Relaxed point defects in La2SnO5 (Pnma)

Each is one defect in a periodic cell, named by the atoms that it adds and removes. Nearby atoms may have rearranged, and its site needn't be the most stable one. Unless it was free, the lattice is the bulk crystal's, which may come from another functional.

F in place of one O atom (FLa32O79Sn16, charge -1), relaxed in HSE06:
128
Lattice="7.7286 -7.7924 0 7.7286 7.7924 0 0 0 16.4364" pbc="T T T"
O 6.565 0.974 0.049
O 6.655 -3.036 0.131
O 6.654 4.984 0.129
O 4.54 -1.226 0.23
O 4.542 3.169 0.235
O 12.085 -1.077 0.574
O 12.084 3.026 0.573
Sn 12.417 0.974 1.074
Sn 4.911 -2.933 1.247
La 8.841 -2.938 1.195
Sn 4.874 0.975 1.194
Sn 4.91 4.881 1.247
La 8.84 4.886 1.194
La 8.548 0.974 1.429
La 8.352 -6.818 1.492
O 10.91 0.975 2.444
O 10.965 -3.004 2.463
O 3.236 -2.84 2.462
O 13.771 0.975 2.712
O 8.618 -1.105 2.812
O 8.618 3.053 2.811
O 8.498 -4.774 2.852
O 6.004 -2.893 2.921
F 2.661 0.976 2.872
O 6.439 0.975 2.884
O 6.005 4.842 2.919
O 8.499 6.723 2.852
La 10.574 -0.955 3.999
La 10.573 2.904 3.999
La 10.473 -4.75 4.126
La 2.745 -1.092 4.125
La 6.669 -4.83 4.229
La 14.396 -1.014 4.228
La 6.788 -0.96 4.261
La 6.787 2.91 4.261
O 4.691 -1.013 5.338
O 9.691 0.975 5.274
O 4.691 2.963 5.338
O 9.882 -2.868 5.449
O 12.409 -0.943 5.45
O 12.41 2.892 5.45
O 9.884 4.818 5.449
O 2.29 0.975 5.585
O 7.108 -6.818 5.74
O 7.05 -2.934 5.795
O 7.051 4.883 5.795
O 6.954 0.974 5.903
La 4.626 0.975 6.783
La 4.831 -2.916 6.924
La 4.832 4.865 6.924
La 12.65 0.974 6.974
Sn 8.655 -6.818 7.122
Sn 8.64 -2.927 7.095
Sn 8.628 0.975 7.055
Sn 8.641 4.876 7.094
O 8.312 -4.863 7.637
O 8.313 6.812 7.638
O 8.437 -0.98 7.698
O 8.439 2.929 7.698
O 10.432 0.974 8.047
O 10.397 -2.984 8.181
O 5.106 -0.894 8.241
O 5.107 2.844 8.241
O 10.397 4.934 8.182
O 2.624 0.975 8.292
O 5.061 -4.858 8.368
O 12.79 -0.985 8.369
O 7.103 -6.818 8.807
O 6.984 -2.902 8.762
O 6.984 4.851 8.762
O 7.296 0.975 8.99
Sn 6.856 -4.854 9.424
Sn 6.796 -0.961 9.428
Sn 6.796 2.91 9.429
Sn 6.857 6.803 9.424
La 10.56 -0.971 9.547
La 10.558 2.92 9.547
La 3.058 -0.966 9.703
La 3.059 2.916 9.703
O 8.488 -4.75 10.649
O 8.366 -1.125 10.736
O 8.366 3.074 10.737
O 8.488 6.699 10.651
O 5.447 -0.92 10.965
O 10.655 0.974 10.973
O 5.448 2.868 10.965
O 5.698 -5.036 11.102
O 3.156 -3.008 11.058
O 10.885 -2.836 11.058
O 13.427 -0.808 11.102
O 2.942 0.975 11.144
La 8.531 -6.818 12.074
La 8.576 0.974 12.156
La 5.116 -2.97 12.299
La 5.115 4.918 12.3
La 9.005 -2.887 12.43
La 9.006 4.836 12.434
La 12.438 0.974 12.515
La 4.659 0.975 12.672
O 9.483 -0.754 13.532
O 9.481 2.7 13.533
O 6.787 -6.818 13.585
O 9.225 -4.993 13.614
O 7.031 -2.871 13.635
O 1.495 -0.848 13.614
O 6.765 0.974 13.632
O 7.032 4.82 13.633
O 4.483 -1.229 13.805
O 4.485 3.178 13.807
O 12.313 -1.068 13.989
O 12.312 3.017 13.988
La 6.939 -4.894 14.98
O 3.546 0.974 15.048
La 6.939 6.842 14.98
Sn 2.925 -0.958 15.141
La 6.709 -0.989 15.114
Sn 2.926 2.906 15.142
La 6.71 2.937 15.113
Sn 10.644 -0.955 15.204
Sn 10.644 2.903 15.203
O 10.312 -2.92 15.501
O 10.305 4.868 15.492
O 11.08 0.974 15.794
O 8.886 -0.841 16.328
O 8.887 2.789 16.329
O 9.034 -5.131 16.407
O 1.305 -0.712 16.407
O 14.139 0.975 16.432

Se in place of one Sn atom (La32O80SeSn15, charge +2), loosely relaxed in r2SCAN:
128
Lattice="7.7286 -7.7924 0 7.7286 7.7924 0 0 0 16.4364" pbc="T T T"
O 6.541 -2.925 0.077
O 6.534 0.972 0.08
O 14.274 0.972 0.06
O 6.541 4.871 0.077
O 4.526 -0.978 0.594
O 12.266 -0.967 0.562
O 4.527 2.924 0.594
O 12.267 2.913 0.563
Sn 4.791 -2.936 1.166
Sn 12.52 -2.909 1.167
Sn 4.787 0.973 1.191
Sn 12.531 0.973 1.174
La 8.668 -2.911 1.343
La 8.686 0.974 1.336
La 8.667 4.857 1.346
La 8.662 -6.82 1.367
O 3.194 -2.956 2.467
O 10.923 -2.892 2.467
O 3.192 0.974 2.508
O 10.946 0.975 2.485
O 6.038 -2.926 2.834
O 8.589 -0.97 2.822
O 6.06 0.973 2.826
O 13.831 0.973 2.806
O 8.587 2.916 2.824
O 6.038 4.874 2.835
O 8.601 -4.859 2.86
O 8.603 6.806 2.861
La 10.654 -4.791 3.914
La 2.93 -1.055 3.91
La 10.591 -0.928 4.028
La 10.588 2.875 4.031
La 6.711 -4.847 4.163
La 6.741 -0.962 4.193
La 14.442 -0.998 4.162
La 6.738 2.909 4.192
O 9.971 -2.913 5.428
O 4.712 -0.937 5.383
O 12.475 -0.886 5.427
O 9.838 0.972 5.371
O 12.473 2.832 5.426
O 4.709 2.883 5.382
O 9.972 4.863 5.429
O 2.167 0.972 5.473
O 7.359 -6.816 5.849
O 7.067 -2.963 5.755
O 7.044 0.974 5.76
O 7.068 4.909 5.756
La 4.724 -2.931 6.799
La 12.45 -2.917 6.798
Se 1.128 0.974 6.84
La 4.926 0.973 6.885
Sn 8.643 -2.938 7.026
La 12.645 0.975 7.011
Sn 8.644 4.884 7.027
Sn 8.657 0.973 7.052
O 8.515 -5.195 7.446
O 0.779 -0.649 7.44
O 8.386 -0.98 7.661
O 8.388 2.927 7.662
O 2.57 0.969 7.964
O 10.436 0.973 8.119
O 10.326 -3 8.15
O 10.327 4.951 8.151
O 4.998 -4.757 8.324
O 12.727 -1.089 8.323
O 5.083 -1.041 8.258
O 5.082 2.987 8.26
O 7.204 -3.047 8.726
O 7.203 4.994 8.725
O 7.017 0.973 8.75
O 14.37 0.973 8.972
Sn 6.824 -1.019 9.358
Sn 6.824 2.966 9.358
Sn 6.683 -4.881 9.528
Sn 14.412 -0.964 9.527
La 2.954 -0.993 9.609
La 10.622 -0.99 9.588
La 2.946 2.938 9.602
La 10.621 2.939 9.587
O 8.37 -4.934 10.677
O 8.382 -0.975 10.676
O 8.383 2.922 10.675
O 8.371 6.881 10.676
O 10.698 -2.96 11.028
O 2.969 -2.887 11.031
O 5.51 -1.037 10.976
O 3.052 0.974 10.982
O 10.752 0.974 11.009
O 5.515 2.982 10.979
O 5.439 -4.784 11.113
O 13.167 -1.062 11.112
La 8.682 -2.927 12.233
La 8.682 4.874 12.232
La 1.066 0.972 12.28
La 8.773 0.974 12.255
La 4.939 0.973 12.362
La 4.783 -2.9 12.506
La 12.513 -2.947 12.504
La 12.586 0.973 12.453
O 6.894 -6.819 13.574
O 9.389 -4.841 13.647
O 6.839 -2.905 13.612
O 1.661 -1.005 13.647
O 9.433 -0.996 13.6
O 6.903 0.973 13.604
O 9.432 2.943 13.601
O 6.839 4.849 13.611
O 12.278 -0.95 13.998
O 4.525 -0.902 13.98
O 4.524 2.848 13.979
O 12.279 2.895 13.999
La 6.809 -4.871 15.072
La 6.775 -0.969 15.09
La 6.772 2.914 15.092
La 6.809 6.816 15.069
Sn 2.937 -0.964 15.282
Sn 10.671 -0.974 15.265
Sn 2.937 2.91 15.282
Sn 10.67 2.921 15.265
O 3.217 -2.92 15.877
O 10.945 -2.926 15.876
O 3.169 0.973 15.939
O 10.895 0.973 15.9
O 8.922 -4.869 16.393
O 1.193 -0.978 16.393
O 8.915 -0.982 16.357
O 8.914 2.929 16.357

Se in place of one Sn atom (La32O80SeSn15), loosely relaxed in r2SCAN:
128
Lattice="7.7286 -7.7924 0 7.7286 7.7924 0 0 0 16.4364" pbc="T T T"
O 6.518 -2.94 0.03
O 6.528 4.913 0.044
O 6.533 0.965 0.102
O 4.522 -0.964 0.567
O 12.204 -0.971 0.576
O 4.57 2.931 0.558
O 12.192 2.938 0.594
Sn 12.517 0.983 1.136
Sn 4.78 -2.914 1.152
Sn 12.511 -2.907 1.154
Sn 4.76 0.983 1.192
La 8.682 0.985 1.328
La 8.585 -6.803 1.406
La 8.613 -2.918 1.356
La 8.622 4.888 1.351
O 10.899 -2.912 2.441
O 3.177 -2.887 2.463
O 3.157 0.998 2.496
O 10.935 0.998 2.474
O 13.842 0.966 2.707
O 6.053 -2.873 2.774
O 8.565 -0.945 2.818
O 6.003 0.97 2.843
O 8.549 2.922 2.808
O 6.037 4.858 2.792
O 8.589 -4.84 2.856
O 8.595 6.823 2.865
La 10.623 -4.765 3.974
La 2.895 -1.011 3.966
La 10.593 -0.962 3.971
La 10.561 2.955 3.984
La 6.705 -4.909 4.216
La 6.711 -0.984 4.178
La 6.683 2.946 4.178
La 14.452 -0.932 4.25
O 9.854 4.924 5.345
O 9.919 -2.882 5.361
O 12.403 -1.059 5.377
O 4.706 -0.959 5.442
O 4.702 2.896 5.443
O 12.386 3.026 5.366
O 10.001 0.999 5.457
O 1.991 1.114 5.456
O 6.799 -6.79 5.58
O 7.083 -2.948 5.734
O 7.118 1.004 5.719
O 7.039 4.873 5.772
La 12.406 0.979 6.722
La 4.895 -2.949 6.91
La 5.007 0.957 6.929
La 4.867 4.872 6.937
Sn 8.691 -2.877 6.998
Se 1.162 1.137 6.979
Sn 8.678 4.845 7.016
Sn 8.672 0.994 7.062
O 8.646 -4.953 7.439
O 8.295 -0.962 7.595
O 8.324 2.948 7.681
O 2.645 0.982 7.935
O 8.433 6.614 7.952
O 10.487 4.744 8.08
O 10.396 -2.866 8.153
O 12.884 -0.804 8.241
O 10.355 0.969 8.21
O 5.158 -5.015 8.288
O 4.994 2.843 8.333
O 5.063 -1.012 8.373
O 7.091 -3.017 8.687
O 7.048 0.961 8.772
O 6.715 4.825 8.872
Sn 6.868 -1.024 9.399
Sn 6.782 2.899 9.445
La 2.763 -1.058 9.475
Sn 6.809 6.791 9.455
Sn 6.736 -4.882 9.562
La 10.662 -4.832 9.579
La 10.818 -0.948 9.648
La 10.724 2.905 9.623
O 7.269 -6.815 9.671
O 8.509 -1.018 10.621
O 8.413 -4.647 10.719
O 8.416 2.945 10.691
O 8.365 6.569 10.806
O 2.948 0.93 10.92
O 10.825 -2.973 11.036
O 3.072 -2.871 10.991
O 13.123 -0.981 11.02
O 5.399 -4.808 11.086
O 5.72 -0.959 11.113
O 10.715 0.985 11.075
O 5.518 2.81 11.066
La 8.591 -6.845 12.014
La 8.651 0.962 12.194
La 8.842 -2.877 12.301
La 8.872 4.823 12.344
La 4.91 -2.873 12.433
La 4.793 0.944 12.415
La 4.976 4.851 12.381
La 12.491 0.974 12.524
O 6.856 -6.823 13.528
O 9.331 -4.905 13.647
O 6.926 -2.882 13.597
O 9.442 -0.889 13.629
O 6.82 0.987 13.622
O 9.486 2.809 13.613
O 6.941 4.825 13.616
O 1.632 -0.931 13.67
O 4.501 2.926 13.95
O 4.518 -0.972 13.988
O 12.302 -1.017 13.999
O 12.313 2.968 14.022
La 6.891 -4.87 15
La 6.882 6.831 15.02
La 6.782 -0.955 15.089
La 6.732 2.908 15.11
Sn 2.911 2.914 15.244
Sn 10.689 -0.978 15.277
Sn 2.922 -0.944 15.28
Sn 10.689 2.926 15.283
O 3.161 -2.901 15.88
O 10.905 -2.937 15.873
O 3.215 0.992 15.901
O 10.932 0.976 15.893
O 8.923 -4.876 16.404
O 8.918 -0.98 16.363
O 1.191 -0.941 16.415
O 14.241 0.987 16.42
O 8.904 2.941 16.352

Se in place of one Sn atom (La32O80SeSn15, charge +1, atomic moments summing to 0.9 μB), loosely relaxed in r2SCAN:
128
Lattice="7.7286 -7.7924 0 7.7286 7.7924 0 0 0 16.4364" pbc="T T T"
O 6.541 -2.927 0.071
O 6.527 0.978 0.062
O 14.272 0.966 0.058
O 6.534 4.857 0.058
O 4.533 -0.981 0.572
O 12.27 -0.977 0.554
O 4.508 2.917 0.589
O 12.271 2.909 0.559
Sn 4.788 -2.936 1.164
Sn 12.519 -2.92 1.166
Sn 4.781 0.968 1.182
Sn 12.528 0.964 1.175
La 8.666 -2.916 1.34
La 8.665 0.964 1.344
La 8.661 -6.834 1.359
La 8.647 4.852 1.353
O 3.185 -2.945 2.457
O 10.924 -2.914 2.473
O 10.931 0.949 2.468
O 3.189 0.958 2.506
O 8.593 -4.871 2.833
O 6.034 -2.926 2.823
O 8.582 -0.983 2.82
O 6.066 0.963 2.801
O 13.814 0.971 2.806
O 8.582 2.907 2.826
O 6.054 4.866 2.812
O 8.59 6.801 2.847
La 2.893 -1.058 3.947
La 10.617 -4.812 3.954
La 10.58 -0.958 4.039
La 10.601 2.865 4.011
La 6.721 -4.854 4.188
La 6.728 -0.969 4.196
La 14.449 -0.996 4.191
La 6.721 2.902 4.187
O 9.921 -2.939 5.408
O 4.695 -0.925 5.382
O 12.464 -0.934 5.415
O 9.866 0.964 5.373
O 4.694 2.872 5.391
O 12.466 2.852 5.4
O 9.993 4.82 5.409
O 2.072 0.95 5.469
O 7.034 -2.922 5.749
O 7.073 4.856 5.728
O 7.213 -6.818 5.783
O 7.054 0.968 5.752
La 4.741 -2.928 6.812
La 12.479 -2.928 6.828
Se 1.049 0.89 6.88
La 4.93 0.974 6.914
Sn 8.622 -2.931 7.043
Sn 8.669 0.969 7.043
La 12.641 0.969 6.975
Sn 8.666 4.854 7.004
O 8.533 6.966 7.302
O 8.375 2.914 7.644
O 8.411 -4.897 7.707
O 8.392 -0.969 7.664
O 2.612 0.934 7.992
O 10.378 -2.917 8.127
O 10.434 0.983 8.129
O 10.353 4.902 8.154
O 5.049 -4.791 8.269
O 12.734 -1.071 8.316
O 5.059 -1.013 8.273
O 5.07 2.977 8.303
O 7.179 4.967 8.723
O 7.122 -2.938 8.806
O 7.014 0.98 8.762
O 14.482 0.936 8.906
Sn 6.777 -4.884 9.414
Sn 6.807 -0.985 9.389
Sn 6.839 2.965 9.37
La 10.555 -4.863 9.503
Sn 14.423 -0.979 9.508
La 2.955 -0.989 9.592
La 10.624 -0.988 9.578
La 10.696 2.932 9.591
O 8.443 2.921 10.648
O 8.374 -4.922 10.705
O 8.385 -0.949 10.699
O 8.38 6.858 10.664
O 5.476 -4.816 11.025
O 10.706 -2.976 11.009
O 2.992 -2.891 11.042
O 5.502 -0.993 11
O 3.05 0.995 10.969
O 10.767 0.972 11.03
O 5.626 2.977 11.049
O 13.18 -1.06 11.098
La 8.706 -2.928 12.221
La 8.771 0.979 12.236
La 8.693 4.865 12.211
La 1.075 0.974 12.264
La 4.837 -2.915 12.446
La 4.926 0.987 12.365
La 12.619 0.979 12.418
La 4.803 4.831 12.473
O 6.909 -6.815 13.582
O 9.41 -4.85 13.639
O 6.861 -2.919 13.612
O 1.661 -1.004 13.635
O 9.422 -0.996 13.609
O 6.903 0.961 13.599
O 9.395 2.944 13.624
O 6.853 4.863 13.602
O 12.277 -0.956 13.983
O 4.529 -0.932 13.966
O 4.54 2.863 13.988
O 12.269 2.898 13.974
La 6.797 -4.876 15.075
La 6.774 -0.971 15.078
La 6.806 2.914 15.063
La 6.806 6.812 15.059
Sn 2.939 -0.978 15.264
Sn 10.674 -0.974 15.257
Sn 2.944 2.908 15.28
Sn 10.67 2.917 15.258
O 3.215 -2.928 15.875
O 10.933 -2.927 15.88
O 3.165 0.963 15.923
O 10.905 0.971 15.891
O 8.917 -4.877 16.38
O 1.193 -0.992 16.381
O 8.915 -0.981 16.356
O 8.922 2.921 16.369

Se in place of one Sn atom (La32O80SeSn15, charge +2), relaxed in HSE06:
128
Lattice="7.7286 -7.7924 0 7.7286 7.7924 0 0 0 16.4364" pbc="T T T"
O 6.533 -2.923 0.073
O 6.527 0.973 0.077
O 14.269 0.973 0.057
O 6.533 4.87 0.073
O 4.516 -0.977 0.601
O 12.256 -0.965 0.574
O 4.517 2.923 0.601
O 12.258 2.912 0.574
Sn 4.789 -2.936 1.167
Sn 12.518 -2.91 1.168
Sn 4.784 0.973 1.192
Sn 12.536 0.973 1.181
La 8.663 -2.906 1.348
La 8.699 0.973 1.333
La 8.663 4.853 1.348
La 8.663 -6.819 1.365
O 3.197 -2.948 2.47
O 10.926 -2.899 2.47
O 3.192 0.974 2.51
O 10.951 0.974 2.487
O 6.042 -2.928 2.829
O 8.588 -0.967 2.838
O 6.053 0.973 2.823
O 13.831 0.973 2.81
O 8.587 2.914 2.837
O 6.043 4.875 2.829
O 8.596 -4.859 2.864
O 8.597 6.806 2.865
La 10.636 -4.79 3.923
La 2.909 -1.055 3.92
La 10.584 -0.922 4.041
La 10.582 2.868 4.043
La 6.707 -4.845 4.166
La 6.722 -0.957 4.18
La 14.438 -1.001 4.168
La 6.721 2.903 4.18
O 9.976 -2.898 5.444
O 4.707 -0.943 5.372
O 12.477 -0.884 5.428
O 9.83 0.972 5.367
O 12.476 2.83 5.427
O 4.706 2.889 5.373
O 9.978 4.846 5.444
O 2.182 0.973 5.48
O 7.069 -2.962 5.764
O 7.053 0.973 5.757
O 7.069 4.907 5.764
O 7.4 -6.815 5.85
La 4.704 -2.932 6.793
La 12.435 -2.915 6.795
Se 1.166 0.973 6.84
La 4.943 0.973 6.884
Sn 8.634 -2.919 7.025
Sn 8.661 0.973 7.043
La 12.655 0.974 7.024
Sn 8.634 4.865 7.026
O 8.536 -5.236 7.443
O 0.799 -0.611 7.438
O 8.371 -0.969 7.662
O 8.373 2.915 7.663
O 2.61 0.969 7.952
O 10.43 0.972 8.122
O 10.306 -2.997 8.152
O 10.306 4.945 8.153
O 5.001 -4.748 8.324
O 5.091 -1.055 8.252
O 12.73 -1.097 8.324
O 5.09 3 8.254
O 7.223 -3.053 8.729
O 7.221 4.999 8.728
O 6.99 0.973 8.754
O 14.328 0.974 8.999
Sn 6.821 -1.015 9.36
Sn 6.821 2.961 9.361
Sn 6.671 -4.878 9.538
Sn 14.401 -0.967 9.537
La 2.95 -0.988 9.593
La 10.625 -0.992 9.593
La 2.943 2.933 9.589
La 10.624 2.938 9.592
O 8.358 -4.929 10.67
O 8.38 -0.977 10.668
O 8.381 2.923 10.667
O 8.359 6.875 10.669
O 10.7 -2.969 11.026
O 2.971 -2.879 11.027
O 5.512 -1.027 10.97
O 3.05 0.974 10.977
O 10.757 0.973 11.016
O 5.517 2.973 10.973
O 5.428 -4.775 11.108
O 13.156 -1.071 11.108
La 8.698 -2.925 12.236
La 8.697 4.872 12.235
La 1.072 0.973 12.278
La 8.787 0.973 12.264
La 4.949 0.974 12.35
La 12.603 0.973 12.448
La 4.795 -2.897 12.492
La 12.525 -2.949 12.491
O 6.901 -6.819 13.57
O 9.388 -4.847 13.648
O 6.844 -2.905 13.6
O 1.659 -0.999 13.648
O 9.431 -0.994 13.605
O 6.904 0.973 13.589
O 9.432 2.941 13.605
O 6.844 4.851 13.601
O 4.524 -0.906 13.979
O 12.276 -0.947 13.998
O 4.523 2.852 13.979
O 12.276 2.893 13.998
La 6.807 -4.869 15.072
La 6.772 -0.967 15.089
La 6.772 2.914 15.089
La 6.808 6.815 15.072
Sn 2.937 -0.965 15.279
Sn 10.673 -0.973 15.264
Sn 2.937 2.911 15.279
Sn 10.673 2.919 15.264
O 3.231 -2.92 15.863
O 10.958 -2.926 15.864
O 3.169 0.974 15.932
O 10.891 0.973 15.897
O 8.927 -4.863 16.396
O 1.199 -0.983 16.396
O 8.922 -0.986 16.361
O 8.922 2.933 16.361

Se in place of one Sn atom (La32O80SeSn15, charge +1, atomic moments summing to 0.9 μB), relaxed in HSE06:
128
Lattice="7.7286 -7.7924 0 7.7286 7.7924 0 0 0 16.4364" pbc="T T T"
O 6.536 -2.928 0.066
O 6.522 0.978 0.056
O 14.27 0.963 0.054
O 6.527 4.851 0.053
O 4.527 -0.982 0.58
O 12.262 -0.977 0.564
O 4.493 2.915 0.598
O 12.266 2.906 0.566
Sn 4.786 -2.937 1.161
Sn 12.516 -2.922 1.161
Sn 4.782 0.966 1.181
Sn 12.531 0.962 1.177
La 8.668 -2.913 1.339
La 8.674 0.962 1.342
La 8.666 -6.83 1.359
La 8.643 4.846 1.355
O 3.188 -2.946 2.457
O 10.93 -2.915 2.477
O 10.937 0.949 2.47
O 3.195 0.957 2.506
O 8.591 -4.867 2.847
O 6.031 -2.927 2.82
O 8.578 -0.982 2.833
O 6.066 0.967 2.798
O 13.815 0.969 2.806
O 8.579 2.903 2.839
O 6.056 4.862 2.803
O 8.586 6.798 2.859
La 2.89 -1.066 3.941
La 10.611 -4.804 3.953
La 10.59 2.856 4.022
La 10.566 -0.954 4.051
La 6.71 -4.846 4.179
La 6.711 -0.969 4.187
La 14.434 -1.003 4.18
La 6.711 2.897 4.181
O 9.922 -2.934 5.424
O 4.692 -0.924 5.373
O 12.463 -0.935 5.416
O 9.857 0.961 5.37
O 12.468 2.844 5.396
O 4.694 2.876 5.387
O 10.008 4.804 5.427
O 2.075 0.947 5.466
O 7.078 4.856 5.734
O 7.236 -6.82 5.8
O 7.03 -2.921 5.761
O 7.061 0.964 5.754
La 4.717 -2.926 6.799
La 12.471 -2.927 6.832
Se 1.075 0.87 6.855
La 4.949 0.976 6.917
Sn 8.676 0.968 7.036
La 12.652 0.967 6.985
Sn 8.661 4.841 7.001
Sn 8.614 -2.929 7.051
O 0.83 -0.808 7.244
O 8.356 2.904 7.642
O 8.408 -4.88 7.738
O 8.387 -0.962 7.664
O 2.612 0.931 7.982
O 10.373 -2.908 8.129
O 10.432 0.986 8.13
O 10.33 4.906 8.163
O 5.052 -4.779 8.261
O 12.735 -1.079 8.321
O 5.061 -1.02 8.265
O 5.077 2.985 8.305
O 7.196 4.977 8.723
O 7.13 -2.925 8.833
O 6.989 0.978 8.768
O 14.431 0.934 8.925
Sn 6.774 -4.877 9.415
Sn 6.8 -0.982 9.397
Sn 6.842 2.964 9.375
La 10.519 -4.86 9.492
Sn 14.407 -0.981 9.526
La 2.975 -0.986 9.597
La 10.619 -0.99 9.576
La 10.704 2.931 9.6
O 8.449 2.922 10.638
O 8.359 -4.921 10.71
O 8.38 -0.942 10.698
O 8.373 6.86 10.654
O 5.458 -4.81 11.01
O 10.701 -2.979 11.005
O 2.997 -2.885 11.045
O 5.489 -0.984 10.991
O 3.047 1.001 10.964
O 10.774 0.97 11.033
O 13.176 -1.067 11.104
O 5.649 2.981 11.056
La 8.722 -2.923 12.235
La 8.786 0.976 12.245
La 8.704 4.862 12.213
La 1.083 0.978 12.274
La 4.938 0.997 12.349
La 4.849 -2.916 12.442
La 12.634 0.978 12.413
La 4.809 4.829 12.461
O 6.913 -6.816 13.575
O 9.412 -4.853 13.644
O 6.864 -2.92 13.6
O 1.659 -1.001 13.638
O 9.428 -0.993 13.609
O 6.906 0.958 13.581
O 9.397 2.942 13.627
O 6.856 4.862 13.589
O 12.277 -0.956 13.984
O 4.526 -0.931 13.964
O 4.538 2.865 13.987
O 12.267 2.895 13.97
La 6.801 -4.876 15.076
La 6.773 -0.97 15.075
La 6.812 2.91 15.054
La 6.805 6.807 15.059
Sn 2.94 -0.98 15.263
Sn 10.677 -0.974 15.255
Sn 2.948 2.908 15.282
Sn 10.675 2.915 15.258
O 3.235 -2.93 15.859
O 10.944 -2.926 15.87
O 3.169 0.961 15.917
O 10.91 0.97 15.883
O 8.926 -4.873 16.386
O 1.201 -0.998 16.388
O 8.924 -0.983 16.359
O 8.932 2.922 16.373

Se in place of one Sn atom (La32O80SeSn15), relaxed in HSE06:
128
Lattice="7.7286 -7.7924 0 7.7286 7.7924 0 0 0 16.4364" pbc="T T T"
O 6.514 -2.947 0.017
O 1.209 -0.923 -0.001
O 6.529 4.946 0.038
O 6.554 0.95 0.128
O 4.512 -0.956 0.581
O 12.188 -0.968 0.586
O 4.634 2.937 0.567
O 12.159 2.931 0.626
Sn 4.782 -2.916 1.139
Sn 12.534 0.979 1.132
Sn 12.516 -2.898 1.158
Sn 4.765 0.99 1.196
La 8.754 0.985 1.278
La 8.55 -6.794 1.427
La 8.615 -2.915 1.356
La 8.613 4.887 1.35
O 3.184 -2.886 2.45
O 10.915 -2.9 2.452
O 3.14 1.017 2.464
O 10.971 0.983 2.487
O 13.892 0.976 2.671
O 6.06 -2.864 2.753
O 8.563 -0.926 2.801
O 8.562 2.902 2.793
O 6.062 4.855 2.774
O 8.586 -4.818 2.864
O 5.948 0.968 2.879
O 8.589 6.821 2.88
La 2.916 -1.007 3.903
La 10.629 -4.749 3.967
La 10.563 -0.957 4.004
La 10.575 2.952 3.964
La 6.711 -4.907 4.23
La 6.699 -0.983 4.151
La 14.429 -0.934 4.248
La 6.684 2.942 4.162
O 9.861 4.929 5.294
O 9.912 -2.877 5.359
O 12.39 -1.069 5.378
O 4.706 -0.975 5.416
O 2.018 1.139 5.439
O 4.719 2.915 5.421
O 12.39 3.047 5.36
O 6.763 -6.798 5.549
O 10 1.03 5.485
O 7.101 -2.937 5.741
O 7.124 1.007 5.73
O 7.056 4.88 5.793
La 12.402 0.985 6.711
La 4.939 -2.941 6.92
La 5.014 0.941 6.903
Se 1.199 1.138 6.949
Sn 8.704 -2.873 7.002
Sn 8.741 4.831 6.958
La 4.892 4.873 6.967
Sn 8.656 1.011 7.086
O 8.626 -4.997 7.34
O 8.307 -0.962 7.598
O 8.277 3 7.706
O 2.633 0.969 7.932
O 10.518 4.738 8.043
O 8.364 6.456 8.061
O 10.391 -2.904 8.161
O 12.865 -0.77 8.241
O 10.33 0.999 8.225
O 5.155 -5.011 8.304
O 5 2.792 8.289
O 5.08 -1.006 8.373
O 7.105 -3.032 8.692
O 7.072 0.967 8.774
O 6.36 4.831 9.161
Sn 6.876 -1.019 9.401
La 2.719 -1.083 9.476
Sn 6.751 2.893 9.461
Sn 6.764 6.791 9.494
Sn 6.728 -4.892 9.583
La 3.017 2.949 9.635
La 10.731 2.907 9.638
O 7.281 -6.821 9.656
La 10.816 -0.935 9.656
O 8.516 -1.016 10.618
O 8.424 -4.663 10.702
O 8.363 2.954 10.715
O 2.933 0.894 10.922
O 8.322 6.572 10.852
O 3.068 -2.86 10.985
O 13.066 -0.889 11.047
O 5.418 2.734 11.026
O 5.396 -4.806 11.093
O 10.845 -2.969 11.059
O 5.744 -0.971 11.123
O 10.712 1 11.074
La 8.565 -6.842 11.974
La 8.665 0.967 12.214
La 8.85 -2.874 12.28
La 5.046 4.863 12.304
La 4.933 -2.876 12.433
La 4.787 0.923 12.422
La 8.893 4.822 12.371
La 12.462 0.973 12.574
O 6.853 -6.825 13.502
O 6.944 -2.862 13.582
O 9.477 -0.893 13.612
O 6.814 1.002 13.629
O 9.587 2.801 13.564
O 6.956 4.789 13.611
O 9.286 -4.888 13.662
O 1.608 -0.948 13.706
O 4.475 2.954 13.924
O 4.508 -0.993 13.992
O 12.319 -1.039 14.001
O 12.353 2.986 14.051
La 6.926 -4.871 14.97
La 6.911 6.834 14.994
La 6.774 -0.954 15.09
La 6.652 2.914 15.145
Sn 2.896 2.92 15.217
Sn 10.71 -0.997 15.267
Sn 2.925 -0.938 15.291
Sn 10.709 2.936 15.28
O 10.929 -2.952 15.881
O 3.182 -2.894 15.882
O 3.275 1.009 15.854
O 10.936 0.973 15.876
O 8.935 -0.996 16.341
O 8.905 2.956 16.313
O 8.94 -4.881 16.413
O 14.231 0.988 16.393
